Relaxed surfaces of MnS (Fm-3m)

Miller indices refer to the conventional cell with roughly a = 5.2 Å. A slab's termination, or an adsorbate's site, needn't be the most stable one. Unless it was free, the lattice is the bulk crystal's, which may come from another functional.

A (100) slab (12 Mn and 12 S atoms), relaxed in r2SCAN:
24
Lattice="3.6614 0 0 0 7.2943 0 0 0 27.1996" pbc="T T F"
S 1.831 1.81 7.076
S 1.831 5.457 7.076
Mn 0 3.587 7.305
Mn 0 7.234 7.305
Mn 1.831 1.902 9.633
Mn 1.831 5.549 9.633
S 0 0.051 9.767
S 0 3.698 9.767
S 1.831 1.835 12.287
S 1.831 5.482 12.287
Mn 0 3.639 12.358
Mn 0 7.286 12.358
Mn 1.831 1.903 14.842
Mn 1.831 5.55 14.842
S 0 0.06 14.912
S 0 3.707 14.912
S 1.831 1.844 17.433
S 1.831 5.491 17.433
Mn 0 3.64 17.566
Mn 0 7.287 17.566
Mn 1.831 1.955 19.894
Mn 1.831 5.602 19.894
S 0 0.085 20.124
S 0 3.732 20.124

A (511) slab (24 Mn and 24 S atoms), relaxed in r2SCAN:
48
Lattice="3.6614 0 0 0 18.9813 0 0 0 26.1957" pbc="T T F"
S 0 17.796 6.903
Mn 1.831 16.387 7.566
S 1.831 4.736 7.657
S 0 14.517 8.031
Mn 0 3.111 8.626
Mn 0 5.798 8.691
Mn 1.831 12.946 8.746
S 0 11.152 9.044
Mn 0 18.753 9.05
S 1.831 1.567 9.208
Mn 1.831 9.596 9.757
S 0 7.773 10.001
S 1.831 17.188 10.11
Mn 0 15.458 10.338
S 0 4.364 10.894
Mn 1.831 6.052 10.889
S 1.831 13.711 11.121
Mn 0 11.991 11.468
Mn 1.831 2.232 11.589
S 1.831 10.232 12.138
S 0 0.645 12.32
Mn 1.831 17.884 12.526
Mn 0 8.523 12.614
S 0 16.111 13.03
S 1.831 6.776 13.167
Mn 1.831 14.364 13.585
Mn 0 5.003 13.672
S 1.831 3.26 13.875
S 0 12.654 14.059
Mn 0 1.673 14.607
Mn 1.831 10.897 14.73
S 0 9.176 15.077
Mn 0 16.836 15.308
S 1.831 18.524 15.3
Mn 1.831 7.429 15.86
S 0 5.699 16.088
S 1.831 15.113 16.195
Mn 0 13.291 16.44
S 0 2.339 16.988
Mn 1.831 4.133 17.148
S 1.831 11.735 17.153
Mn 0 9.941 17.452
Mn 1.831 17.09 17.504
Mn 1.831 0.794 17.569
S 1.831 8.37 18.167
S 0 18.151 18.537
Mn 0 6.501 18.632
S 1.831 5.091 19.295

A (310) slab (26 Mn and 26 S atoms), relaxed in r2SCAN:
52
Lattice="8.1616 0 0 0.051 10.3357 0 0 0 24.0968" pbc="T T F"
S 2.642 0.001 7.043
S 2.668 5.169 7.043
Mn 2.755 2.587 7.359
Mn 2.78 7.755 7.359
S 5.072 2.597 7.942
S 5.097 7.765 7.942
Mn 4.843 0.078 8.128
Mn 4.869 5.246 8.128
S 7.34 5.156 8.747
S 7.366 10.324 8.747
Mn 7.293 2.61 8.993
Mn 7.319 7.778 8.993
Mn 1.663 5.137 9.345
Mn 1.688 10.305 9.345
S 1.601 2.564 9.498
S 1.627 7.731 9.498
Mn 4.205 2.518 10.354
Mn 4.23 7.686 10.354
S 4.093 5.137 10.469
S 4.118 10.305 10.469
Mn 6.643 5.111 11.179
Mn 6.669 10.279 11.179
S 6.568 2.547 11.337
S 6.593 7.715 11.337
Mn 0.847 2.57 12.048
S 0.86 5.154 12.048
Mn 0.872 7.738 12.048
S 0.885 10.322 12.048
S 3.287 2.592 12.76
S 3.313 7.76 12.76
Mn 3.212 0.028 12.918
Mn 3.237 5.196 12.918
S 5.763 0.002 13.628
S 5.788 5.17 13.628
Mn 5.651 2.621 13.743
Mn 5.676 7.789 13.743
S 0.092 2.576 14.599
S 0.118 7.744 14.599
Mn 0.031 0.003 14.752
Mn 0.056 5.17 14.752
Mn 2.562 2.53 15.104
Mn 2.587 7.698 15.104
S 2.54 5.151 15.349
S 2.566 10.319 15.349
Mn 5.012 5.062 15.969
Mn 5.038 10.23 15.969
S 4.784 2.543 16.155
S 4.809 7.71 16.155
Mn 7.101 2.552 16.737
Mn 7.126 7.72 16.737
S 7.213 5.139 17.053
S 7.239 10.307 17.053
